Relaxed structures from a DFT study of an O vacancy holding one H in amorphous InGaZnO4 (cooled at 270 K/ps)

They can include metastable forms and reference structures, such as a clean host or a free molecule. Learned potentials proposed many of the starting structures, and made any amorphous part.

A periodic cell (24 Ga, 1 H, 24 In, 95 O and 24 Zn atoms, charge +1), relaxed in r2SCAN:
168
Lattice="12.9061 0 0 0 12.9061 0 0 0 12.9061" pbc="T T T"
H 0.28 10.634 0.021
Zn 2.858 3.097 0.141
O 2.443 6.842 0.051
Zn 5.686 2.817 0.321
O 4.218 1.556 0.49
O 4.351 4.196 0.46
O 6.305 12.264 0.516
Zn 6.81 7.537 0.58
O 10.007 4.274 0.848
Ga 10.761 10.523 0.753
O 11.319 12.237 0.944
O 12.115 6.042 0.962
O 7.48 2.656 1.071
Zn 10.414 2.362 1.292
O 8.978 10.597 1.254
In 7.933 4.639 1.449
In 1.166 5.906 1.489
O 4.94 7.257 1.462
In 3.154 8.553 1.507
Zn 0.859 2.063 1.574
O 11.561 9.095 1.57
O 1.805 3.975 1.781
O 4.002 12.137 1.936
O 1.765 10.034 2.038
O 8.162 7.583 2.209
Ga 4.213 1.17 2.343
Zn 10.93 5.298 2.334
O 9.603 1.034 2.419
Zn 5.922 11.816 2.41
Zn 7.713 1.272 2.502
Ga 8.31 9.418 2.461
O 12.106 1.898 2.56
Ga 11.217 0.096 2.69
O 2.238 1.143 2.659
In 2.079 11.913 2.729
O 1.561 7.45 2.79
O 6.59 10.054 2.836
In 0.179 9.128 3.014
O 5.931 0.724 3.141
O 6.534 5.183 3.076
Ga 5.096 6.454 3.126
O 12.79 11.849 3.148
O 4.318 2.895 3.163
Ga 2.905 4.05 3.325
O 9.149 4.962 3.272
O 3.914 8.65 3.598
O 12.248 4.925 3.707
O 3.571 5.722 3.819
Ga 7.869 6.533 3.766
O 11.748 7.677 3.918
O 9.45 9.874 3.893
Zn 5.923 3.508 3.994
O 7.678 2.509 4.141
Ga 5.61 9.145 4.106
O 6.238 7.411 4.29
In 12.591 3.038 4.5
O 1.783 3.391 4.581
O 10.671 12.516 4.636
Zn 2.134 1.493 4.72
Ga 9.02 3.658 4.68
Ga 10.304 8.463 4.716
In 2.542 7.592 4.8
O 2.273 12.336 4.829
Ga 12.394 6.274 4.944
O 9.094 7.147 4.976
O 0.944 9.259 5.022
O 7.717 12.388 4.967
Ga 9.249 11.353 5.064
In 0.018 12.272 5.144
Ga 6.86 1.252 5.448
O 10.591 2.916 5.391
O 0.195 1.337 5.633
O 5.524 10.146 5.616
O 1.145 6.331 5.786
Zn 10.052 1.06 5.864
O 5.715 2.909 5.885
O 8.32 4.754 5.974
O 11.004 9.245 6.231
O 5.637 0.082 6.302
O 11.316 6.134 6.417
Ga 6.765 11.387 6.375
In 3.656 12.485 6.407
Ga 9.47 6.072 6.544
Ga 12.796 9.606 6.48
O 2.849 1.524 6.646
O 8.492 10.514 6.557
O 8.257 1.696 6.662
O 3.356 7.779 6.834
O 0.239 3.752 6.864
O 12.756 11.408 6.948
Zn 4.158 2.911 7.002
Zn 6.773 4.114 7.034
Ga 1.319 5.146 7.235
O 5.817 5.758 7.271
Zn 11.275 3.407 7.366
In 4.635 9.429 7.401
O 10.07 12.789 7.485
O 8.831 7.393 7.62
O 3.184 10.895 7.578
In 1.022 1.874 7.718
O 2.975 4.688 7.945
In 9.655 9.325 7.874
Zn 7.064 6.973 7.994
Zn 1.838 7.796 8.047
O 0.563 9.146 8.103
O 6.042 10.909 8.06
O 10.156 4.763 8.233
Ga 8.714 0.845 8.252
O 11.91 1.883 8.41
Zn 11.663 6.297 8.382
In 4.349 6.362 8.554
Zn 1.628 11.008 8.633
In 11.813 12.591 8.624
O 0.689 6.174 8.703
O 5.584 8.155 8.725
O 1.079 12.88 8.842
O 4.354 2.642 8.899
O 7.189 3.684 8.911
O 7.228 0.291 9.139
O 10.975 7.894 9.17
O 11.006 10.676 9.245
Ga 8.999 3.775 9.259
O 9.408 2.007 9.505
Ga 6.037 11.823 9.627
O 1.667 2.55 9.713
Ga 3.192 3.816 9.715
O 2.913 7.593 9.726
In 5.994 1.863 9.753
O 8.648 9.313 9.769
O 7.568 6.662 9.972
In 12.433 9.211 10.009
Zn 9.395 7.29 10.184
O 4.661 5.11 10.332
Zn 11.17 2.136 10.389
O 1.284 10.299 10.4
O 4.939 0.136 10.511
In 6.711 8.582 10.55
Ga 9.778 10.463 10.643
O 12.017 0.343 10.764
In 6.786 4.922 10.813
In 1.244 0.7 10.861
In 1.516 6.519 10.874
O 6.105 10.577 10.946
O 11.709 3.981 10.972
O 8.885 4.234 11.067
Zn 3.651 8.731 11.118
Zn 0.593 3.526 11.171
O 2.202 4.618 11.171
O 0.082 7.79 11.429
O 6.567 2.822 11.47
O 9.098 11.896 11.494
O 5.151 7.689 11.648
O 10.132 6.6 11.84
O 10.906 9.704 11.926
Ga 10.418 4.802 11.993
Zn 8.365 2.404 12.056
O 2.378 12.386 12.066
Zn 10.64 0.042 12.172
Ga 1.624 10.683 12.199
O 10.147 1.883 12.321
O 7.67 8.845 12.44
O 1.193 2.191 12.534
In 4.423 5.997 12.531
In 4.424 12.505 12.529
O 3.21 9.774 12.608
In 7.534 10.916 12.574
O 6.855 5.631 12.875
In 11.478 7.758 12.852

A periodic cell (24 Ga, 1 H, 24 In, 95 O and 24 Zn atoms, charge +1), relaxed in HSE06:
168
Lattice="12.9061 0 0 0 12.9061 0 0 0 12.9061" pbc="T T T"
O 2.443 6.836 0.023
H 0.313 10.675 0.056
Zn 2.868 3.086 0.151
Zn 5.691 2.836 0.311
O 4.35 4.206 0.431
O 4.231 1.562 0.492
O 6.277 12.211 0.491
Zn 6.808 7.528 0.573
O 10.008 4.286 0.849
Ga 10.753 10.504 0.762
O 12.137 6.059 0.973
O 11.293 12.219 0.954
O 7.483 2.671 1.07
Zn 10.413 2.365 1.286
O 8.97 10.564 1.25
In 7.937 4.641 1.452
In 1.187 5.906 1.453
O 4.918 7.252 1.464
In 3.148 8.558 1.525
Zn 0.866 2.06 1.578
O 11.59 9.087 1.56
O 1.815 3.988 1.775
O 3.972 12.143 1.923
O 1.766 10.028 2.093
O 8.145 7.585 2.211
Ga 4.211 1.165 2.34
Zn 10.937 5.305 2.333
O 9.607 1.043 2.425
Zn 5.888 11.799 2.384
Zn 7.714 1.286 2.507
O 12.102 1.916 2.546
Ga 8.293 9.416 2.473
Ga 11.216 0.106 2.684
O 2.242 1.141 2.661
In 2.071 11.915 2.746
O 1.579 7.427 2.772
O 6.579 10.049 2.854
In 0.191 9.073 3.011
O 5.928 0.714 3.1
O 6.529 5.175 3.072
Ga 5.091 6.442 3.12
O 4.306 2.889 3.173
O 12.797 11.924 3.151
Ga 2.896 4.047 3.329
O 9.134 4.951 3.269
O 3.912 8.636 3.609
O 12.214 4.913 3.731
O 3.574 5.712 3.822
Ga 7.862 6.527 3.756
O 11.743 7.667 3.923
O 9.437 9.864 3.903
Zn 5.916 3.494 4
Ga 5.606 9.127 4.115
O 7.671 2.5 4.16
O 6.233 7.396 4.279
In 12.571 3.027 4.48
O 1.752 3.385 4.556
O 10.658 12.507 4.638
Zn 2.119 1.496 4.724
Ga 9.015 3.654 4.683
Ga 10.301 8.456 4.72
In 2.546 7.582 4.806
O 2.266 12.339 4.836
Ga 12.392 6.265 4.949
O 9.095 7.136 4.959
O 0.929 9.226 5.017
O 7.721 12.391 4.996
Ga 9.246 11.344 5.071
In 0 12.296 5.141
O 10.584 2.907 5.388
Ga 6.865 1.254 5.481
O 0.186 1.35 5.63
O 5.545 10.114 5.629
O 1.148 6.32 5.777
Zn 10.042 1.049 5.869
O 5.722 2.906 5.903
O 8.332 4.748 5.983
O 11.004 9.225 6.237
O 5.615 0.071 6.267
O 11.311 6.131 6.415
Ga 6.763 11.381 6.371
In 3.642 12.486 6.403
Ga 9.468 6.078 6.532
Ga 12.791 9.611 6.47
O 8.502 10.514 6.569
O 2.835 1.516 6.656
O 8.26 1.694 6.676
O 3.357 7.798 6.83
O 0.256 3.753 6.896
O 12.731 11.41 6.918
Zn 4.163 2.875 7.013
Zn 6.771 4.137 7.041
Ga 1.321 5.156 7.242
O 5.816 5.776 7.287
Zn 11.283 3.407 7.362
In 4.638 9.438 7.404
O 10.071 12.799 7.51
O 8.828 7.399 7.598
O 3.198 10.906 7.583
In 1.012 1.876 7.726
In 9.656 9.315 7.875
O 2.974 4.715 7.962
Zn 7.064 6.993 8.007
Zn 1.843 7.814 8.044
O 0.569 9.168 8.093
O 6.033 10.932 8.052
O 10.168 4.761 8.243
Ga 8.72 0.858 8.266
O 11.912 1.874 8.406
Zn 11.655 6.304 8.377
In 4.356 6.372 8.565
Zn 1.638 11.009 8.64
In 11.813 12.59 8.625
O 0.687 6.2 8.689
O 5.577 8.171 8.729
O 1.062 12.873 8.835
O 4.364 2.658 8.911
O 7.193 3.703 8.919
O 7.224 0.316 9.136
O 10.972 7.903 9.166
Ga 9 3.791 9.263
O 11.019 10.677 9.253
O 9.409 2.028 9.506
Ga 6.052 11.835 9.622
O 1.678 2.533 9.712
Ga 3.189 3.829 9.704
O 2.919 7.596 9.724
In 5.996 1.875 9.761
O 8.663 9.308 9.77
O 7.57 6.672 9.979
In 12.438 9.207 9.99
Zn 9.399 7.308 10.211
O 4.667 5.123 10.333
Zn 11.165 2.135 10.393
O 1.277 10.287 10.402
O 4.963 0.146 10.514
In 6.713 8.585 10.547
Ga 9.795 10.451 10.645
O 12.024 0.35 10.763
In 1.24 0.699 10.848
In 6.786 4.934 10.813
In 1.518 6.527 10.846
O 6.137 10.577 10.919
O 11.717 3.966 11.001
O 8.888 4.249 11.069
O 2.188 4.633 11.133
Zn 3.657 8.717 11.138
Zn 0.606 3.512 11.176
O 0.083 7.782 11.402
O 6.571 2.838 11.461
O 9.107 11.87 11.501
O 5.163 7.681 11.647
O 10.164 6.601 11.843
O 10.911 9.694 11.934
Ga 10.421 4.803 11.994
O 2.406 12.38 12.003
Zn 8.368 2.425 12.056
Zn 10.643 0.037 12.176
Ga 1.634 10.689 12.186
O 10.139 1.874 12.325
O 7.654 8.843 12.43
O 1.208 2.179 12.533
In 4.417 6.006 12.527
In 4.424 12.535 12.517
O 3.185 9.747 12.627
In 7.539 10.902 12.561
In 11.509 7.758 12.841
O 6.865 5.622 12.878

A periodic cell (24 Ga, 24 In, 96 O and 24 Zn atoms), relaxed in r2SCAN:
168
Lattice="12.9061 0 0 0 12.9061 0 0 0 12.9061" pbc="T T T"
Zn 2.821 3.149 0.116
O 2.444 6.827 0.106
Zn 5.653 2.866 0.346
O 4.206 1.58 0.532
O 4.319 4.238 0.485
Zn 6.789 7.53 0.581
O 6.304 12.264 0.596
Ga 10.672 10.48 0.751
O 10.021 4.242 0.865
O 11.367 12.154 0.941
O 12.118 6.042 1.029
O 7.449 2.683 1.096
Zn 10.406 2.33 1.309
O 8.931 10.606 1.338
O 1.465 10.149 1.445
In 7.953 4.656 1.479
O 4.951 7.249 1.483
In 3.169 8.536 1.47
Zn 0.797 2.125 1.559
In 1.166 5.963 1.569
O 11.494 9.062 1.563
O 1.761 4.002 1.794
O 3.977 12.127 1.999
O 9.549 0.931 2.321
O 8.124 7.57 2.267
Ga 4.18 1.192 2.374
Zn 10.926 5.282 2.368
Zn 7.679 1.255 2.461
Ga 8.279 9.4 2.534
Zn 5.918 11.814 2.482
In 1.942 11.968 2.459
O 2.191 1.174 2.594
O 12.068 1.814 2.572
Ga 11.145 0.024 2.684
O 1.522 7.639 2.755
O 6.568 10.054 2.917
In 0.083 9.236 2.997
O 6.529 5.176 3.141
Ga 5.072 6.404 3.117
O 12.723 11.642 3.131
O 5.901 0.738 3.175
O 4.306 2.916 3.186
Ga 2.873 4.05 3.336
O 9.153 4.951 3.303
O 3.775 8.838 3.559
O 12.26 4.893 3.729
O 3.466 5.782 3.727
Ga 7.81 6.551 3.829
O 11.729 7.662 3.924
O 9.459 9.838 3.949
Zn 5.951 3.451 4
O 7.73 2.465 4.115
Ga 5.492 9.185 4.146
O 6.123 7.441 4.298
In 12.593 3.014 4.564
O 1.782 3.327 4.577
O 2.192 12.248 4.563
O 10.629 12.505 4.626
Zn 2.111 1.424 4.695
Ga 9.035 3.627 4.707
In 2.483 7.708 4.84
Ga 10.313 8.429 4.795
Ga 12.383 6.264 4.953
O 9.046 7.144 5.037
O 0.873 9.306 5.024
O 7.644 12.31 4.974
Ga 9.219 11.332 5.098
In 0.03 12.204 5.097
Ga 6.9 1.194 5.414
O 10.599 2.872 5.432
O 0.203 1.268 5.607
O 5.326 10.262 5.616
O 1.138 6.316 5.771
O 5.8 2.826 5.868
Zn 10.091 1.017 5.984
O 8.3 4.7 5.998
In 3.67 12.128 6.023
O 5.53 0.137 6.274
O 11.072 9.152 6.316
O 11.295 6.064 6.412
Ga 6.703 11.361 6.408
O 2.828 1.205 6.582
Ga 9.452 6.009 6.573
Ga 12.866 9.659 6.609
O 8.456 10.464 6.574
O 8.253 1.581 6.677
O 0.303 3.682 6.895
O 3.305 7.772 6.86
O 12.603 11.449 6.909
Zn 4.434 2.13 6.979
Zn 6.697 4.09 7.074
O 2.802 10.726 7.154
Ga 1.316 5.142 7.259
O 5.833 5.766 7.266
Zn 11.347 3.359 7.434
In 4.436 9.498 7.639
O 10.033 12.728 7.568
In 1.109 1.737 7.749
O 8.876 7.335 7.681
In 9.674 9.303 7.898
Zn 7.071 6.985 7.995
O 5.953 10.935 8.036
O 2.928 4.79 8.065
Zn 1.808 7.785 8.121
Ga 8.6 0.723 8.312
O 10.171 4.691 8.25
O 0.635 9.25 8.266
O 11.983 1.787 8.404
Zn 11.635 6.293 8.379
In 4.348 6.359 8.547
O 0.635 6.186 8.696
O 5.621 8.135 8.719
In 11.841 12.515 8.653
O 4.404 2.581 8.838
O 7.18 3.648 8.927
Zn 2.055 11.011 8.979
O 1.131 12.748 8.978
O 7.086 0.185 9.163
Ga 8.985 3.696 9.247
O 11.004 7.882 9.215
O 10.983 10.645 9.28
O 9.403 1.931 9.485
O 3.843 10.429 9.624
O 1.735 2.46 9.719
Ga 3.22 3.776 9.652
Ga 5.512 11.597 9.69
In 5.952 1.739 9.84
O 2.923 7.553 9.757
O 8.665 9.26 9.78
O 7.585 6.62 9.994
In 12.428 9.223 10.097
Zn 9.415 7.229 10.168
O 4.681 5.058 10.339
Zn 11.149 2.071 10.383
O 4.766 0.115 10.649
In 6.761 8.547 10.572
Ga 9.747 10.435 10.665
O 11.996 0.319 10.801
In 6.79 4.875 10.803
O 0.986 10.522 10.844
In 1.568 6.513 10.916
Zn 3.889 8.99 10.906
In 1.214 0.567 10.989
O 11.71 3.898 10.966
O 6.23 10.551 10.992
Zn 0.615 3.47 11.079
O 8.881 4.163 11.068
O 2.21 4.576 11.164
O 6.54 2.782 11.499
O 0.119 7.777 11.491
O 5.155 7.708 11.649
O 9.128 11.848 11.582
O 10.159 6.521 11.825
O 10.887 9.657 11.947
Ga 10.417 4.72 11.983
Zn 8.335 2.374 12.088
Zn 10.643 0.024 12.211
O 10.117 1.855 12.34
O 1.173 2.187 12.529
In 4.415 6.014 12.482
O 7.718 8.822 12.488
Ga 1.789 10.576 12.471
O 2.229 12.388 12.491
In 7.516 10.91 12.615
O 3.436 9.763 12.665
In 4.386 12.492 12.665
O 6.869 5.61 12.889
In 11.462 7.703 12.859

A periodic cell (24 Ga, 1 H, 24 In, 95 O and 24 Zn atoms, charge +1), relaxed in r2SCAN:
168
Lattice="12.9061 0 0 0 12.9061 0 0 0 12.9061" pbc="T T T"
Zn 2.858 3.088 0.138
O 2.425 6.934 0.126
Zn 5.651 2.714 0.266
O 4.377 4.172 0.298
O 4.165 1.452 0.394
O 6.193 12.179 0.387
Zn 6.796 7.463 0.642
O 10.01 4.232 0.823
Ga 10.705 10.46 0.778
O 7.442 2.608 1.05
O 12.127 6.052 0.956
O 11.357 12.15 0.975
Zn 10.413 2.322 1.297
O 8.928 10.583 1.257
In 7.939 4.581 1.452
In 1.177 5.946 1.502
O 4.948 7.196 1.455
In 3.187 8.526 1.474
O 11.566 9.038 1.533
Zn 0.86 2.097 1.634
O 1.589 10.109 1.693
O 1.815 3.997 1.777
O 3.948 12.051 1.925
Ga 4.188 1.121 2.263
Zn 10.946 5.259 2.305
O 8.155 7.519 2.256
Zn 5.901 11.772 2.31
O 9.6 0.971 2.404
Ga 8.289 9.36 2.439
Zn 7.714 1.225 2.503
O 12.106 1.837 2.59
Ga 11.228 0.059 2.711
O 2.24 1.102 2.667
O 6.566 10.013 2.744
In 2.051 11.876 2.748
O 1.535 7.531 2.804
O 5.905 0.677 3.015
In 0.118 9.149 2.993
O 4.324 2.884 3.053
O 6.549 5.106 3.109
Ga 5.104 6.333 3.08
O 12.797 11.745 3.194
Ga 2.901 4.02 3.325
O 9.166 4.902 3.255
O 3.8 8.825 3.539
O 12.237 4.852 3.706
O 3.533 5.721 3.773
Ga 7.85 6.472 3.83
O 11.733 7.645 3.919
O 9.456 9.818 3.855
Zn 5.915 3.39 3.963
Ga 5.555 9.119 3.99
O 7.675 2.428 4.181
O 6.157 7.385 4.241
In 12.591 2.991 4.596
O 1.809 3.31 4.573
Zn 2.124 1.414 4.743
Ga 9.043 3.601 4.656
Ga 10.269 8.391 4.724
O 10.697 12.491 4.673
In 2.509 7.653 4.809
O 2.274 12.24 4.828
Ga 12.4 6.228 4.908
O 7.765 12.39 4.925
O 0.915 9.331 4.972
Ga 9.284 11.308 5.011
O 9.052 7.102 5.054
In 0.012 12.177 5.201
O 10.568 2.824 5.396
Ga 6.882 1.232 5.52
O 5.58 10.162 5.487
O 0.227 1.242 5.666
O 1.157 6.279 5.74
O 5.678 2.858 5.891
O 8.27 4.741 5.877
Zn 10.067 1.008 5.999
O 10.976 9.224 6.213
O 5.632 0.028 6.261
Ga 6.818 11.378 6.275
O 11.333 6.126 6.405
In 3.661 12.352 6.376
Ga 12.783 9.542 6.487
O 8.522 10.475 6.499
Ga 9.492 5.935 6.632
O 2.86 1.403 6.663
O 8.218 1.571 6.797
O 0.273 3.666 6.796
O 3.384 7.929 6.774
Zn 6.728 4.154 6.934
Zn 4.09 2.879 6.991
O 12.78 11.315 7.016
Ga 1.302 5.127 7.219
O 5.786 5.787 7.194
In 4.87 9.368 7.275
Zn 11.388 3.45 7.506
O 10.086 12.706 7.61
O 8.862 7.279 7.71
O 3.277 10.768 7.653
In 1.082 1.827 7.789
O 2.978 4.601 7.884
O 0.386 8.566 7.935
In 9.622 9.268 7.859
Zn 7.067 6.888 8.048
O 6.173 10.871 7.977
O 10.001 4.603 8.092
Zn 11.993 6.862 8.094
Zn 2.265 8.859 8.216
Ga 8.675 0.678 8.369
O 11.959 1.817 8.448
In 4.271 6.366 8.433
O 5.614 8.11 8.708
In 11.932 12.533 8.665
O 7.13 3.704 8.836
O 0.481 5.736 8.765
O 4.254 2.499 8.911
O 1.217 12.859 9.032
Ga 8.939 3.675 9.213
O 10.983 8.023 9.189
O 7.085 0.254 9.266
O 11.184 10.686 9.371
Zn 2.707 11.612 9.391
O 9.322 1.914 9.573
In 6.054 1.994 9.563
O 2.867 7.461 9.558
Ga 5.911 11.717 9.562
Ga 3.202 3.812 9.723
O 8.644 9.308 9.747
O 1.662 2.587 9.77
In 12.672 9.301 9.907
O 7.548 6.628 10.019
O 1.892 9.926 10.008
Zn 9.423 7.23 10.082
O 4.675 5.06 10.238
O 4.32 12.438 10.264
Zn 11.113 2.061 10.43
In 1.355 6.444 10.536
In 6.648 8.511 10.592
Ga 9.835 10.38 10.635
O 11.994 0.312 10.818
In 6.766 4.896 10.864
O 6.187 10.542 10.893
In 1.149 0.76 11.031
O 11.673 3.865 11.005
O 8.845 4.164 11.024
Zn 3.395 8.802 11.006
Zn 0.593 3.607 11.16
O 2.224 4.697 11.189
O 0.162 7.847 11.341
O 6.537 2.721 11.407
O 9.127 11.829 11.467
O 4.928 7.741 11.555
O 10.184 6.54 11.742
Zn 8.331 2.321 12.031
Ga 10.377 4.746 11.95
O 10.826 9.625 11.994
H 0.17 10.345 12.155
Zn 10.617 12.873 12.22
O 2.134 12.332 12.297
O 10.101 1.802 12.35
In 4.265 6.008 12.404
O 7.58 8.787 12.481
In 7.537 10.875 12.524
In 4.257 12.253 12.516
O 1.151 2.257 12.582
O 3.305 9.875 12.647
In 11.521 7.723 12.75
Ga 1.582 10.601 12.687
O 6.89 5.595 12.886

A periodic cell (24 Ga, 1 H, 24 In, 95 O and 24 Zn atoms, charge +1), relaxed in HSE06:
168
Lattice="12.9061 0 0 0 12.9061 0 0 0 12.9061" pbc="T T T"
Zn 5.661 2.733 0.249
Zn 2.881 3.069 0.161
O 2.432 6.94 0.178
O 4.382 4.185 0.251
O 4.186 1.453 0.396
O 6.167 12.119 0.364
Zn 6.809 7.443 0.654
O 10.02 4.24 0.819
Ga 10.698 10.443 0.782
O 7.45 2.614 1.044
O 12.152 6.072 0.972
O 11.333 12.135 0.983
O 8.92 10.546 1.248
Zn 10.428 2.322 1.291
In 7.956 4.57 1.458
In 1.19 5.944 1.515
O 4.952 7.189 1.451
In 3.195 8.518 1.491
O 11.598 9.039 1.527
Zn 0.872 2.099 1.648
O 1.59 10.121 1.739
O 1.83 4.003 1.773
O 3.926 12.056 1.917
Ga 4.199 1.114 2.261
Zn 10.955 5.261 2.301
O 8.154 7.522 2.262
Zn 5.877 11.75 2.286
O 9.611 0.979 2.41
Zn 7.721 1.23 2.503
Ga 8.276 9.36 2.455
O 12.106 1.855 2.578
Ga 11.236 0.07 2.707
O 2.256 1.105 2.672
O 1.537 7.518 2.826
O 6.559 10.004 2.764
In 2.049 11.89 2.773
O 5.913 0.661 2.982
O 4.33 2.88 3.049
In 0.127 9.115 2.993
O 6.555 5.099 3.104
Ga 5.106 6.32 3.068
O 9.164 4.882 3.25
O 12.803 11.822 3.199
Ga 2.907 4.011 3.324
O 3.805 8.805 3.543
O 12.227 4.843 3.716
O 3.543 5.707 3.761
Ga 7.846 6.466 3.819
O 11.727 7.643 3.921
O 9.444 9.809 3.868
Zn 5.915 3.385 3.971
Ga 5.557 9.096 4.001
O 7.67 2.416 4.194
O 6.157 7.365 4.23
In 12.584 2.989 4.595
O 1.796 3.309 4.552
Ga 9.042 3.59 4.654
Ga 10.262 8.38 4.725
O 10.686 12.479 4.685
Zn 2.111 1.419 4.753
In 2.507 7.66 4.814
O 2.271 12.247 4.84
Ga 12.401 6.226 4.899
O 9.05 7.087 5.036
O 0.89 9.335 4.964
Ga 9.281 11.296 5.025
O 7.773 12.387 4.952
In 12.903 12.198 5.202
O 10.563 2.811 5.391
Ga 6.882 1.229 5.537
O 5.607 10.121 5.502
O 0.223 1.252 5.659
O 1.158 6.279 5.727
O 5.678 2.857 5.904
O 8.277 4.729 5.872
Zn 10.051 0.992 6.005
O 5.609 0.017 6.209
O 10.959 9.209 6.219
Ga 6.81 11.373 6.269
O 11.323 6.127 6.382
In 3.649 12.368 6.38
Ga 12.76 9.557 6.477
O 8.521 10.475 6.517
Ga 9.489 5.927 6.62
O 2.845 1.405 6.682
O 8.211 1.561 6.809
O 0.286 3.653 6.79
O 3.384 7.957 6.755
Zn 6.725 4.174 6.925
Zn 4.087 2.87 7.003
O 12.751 11.327 7
Ga 1.303 5.12 7.196
O 5.778 5.797 7.21
In 4.86 9.388 7.283
Zn 11.397 3.444 7.496
O 3.279 10.789 7.641
O 10.084 12.719 7.648
O 8.85 7.269 7.684
In 1.081 1.831 7.808
O 2.97 4.612 7.892
O 0.374 8.581 7.917
In 9.594 9.239 7.85
O 6.145 10.91 7.968
O 10.011 4.601 8.078
Zn 7.06 6.902 8.065
Zn 11.966 6.884 8.06
Zn 2.256 8.841 8.193
Ga 8.674 0.692 8.388
O 11.97 1.814 8.447
In 4.28 6.367 8.452
O 0.44 5.731 8.71
O 5.603 8.127 8.703
In 11.934 12.542 8.677
O 7.146 3.738 8.833
O 4.272 2.51 8.924
O 1.21 12.86 9.044
Ga 8.948 3.701 9.212
O 10.976 8.042 9.176
O 7.067 0.29 9.267
O 11.239 10.708 9.422
Zn 2.698 11.599 9.388
O 2.845 7.435 9.527
O 9.32 1.941 9.573
In 6.082 2.048 9.553
Ga 5.909 11.74 9.563
Ga 3.204 3.821 9.718
O 8.668 9.306 9.749
O 1.68 2.578 9.781
In 12.686 9.294 9.891
O 7.542 6.652 10.034
O 1.896 9.902 9.986
Zn 9.421 7.273 10.128
O 4.687 5.06 10.234
O 4.31 12.4 10.289
Zn 11.111 2.075 10.441
In 1.311 6.424 10.445
In 6.613 8.514 10.597
Ga 9.864 10.371 10.635
O 12.003 0.337 10.825
In 6.774 4.921 10.88
O 6.245 10.548 10.854
In 1.148 0.75 11.037
O 11.695 3.87 11.028
O 8.859 4.191 11.016
Zn 3.339 8.792 11.012
Zn 0.616 3.588 11.189
O 2.212 4.732 11.153
O 0.175 7.831 11.307
O 6.554 2.754 11.395
O 4.886 7.729 11.52
O 9.142 11.803 11.48
O 10.224 6.549 11.749
Zn 8.344 2.348 12.029
Ga 10.389 4.756 11.95
O 10.822 9.602 12.008
H 0.182 10.306 12.179
Zn 10.622 12.873 12.222
O 2.13 12.317 12.292
O 10.102 1.801 12.351
In 4.222 6.019 12.388
O 7.535 8.78 12.471
In 7.544 10.857 12.508
In 4.244 12.266 12.518
O 1.177 2.242 12.587
In 11.565 7.727 12.745
O 3.281 9.845 12.676
Ga 1.581 10.598 12.738
O 6.93 5.583 12.895
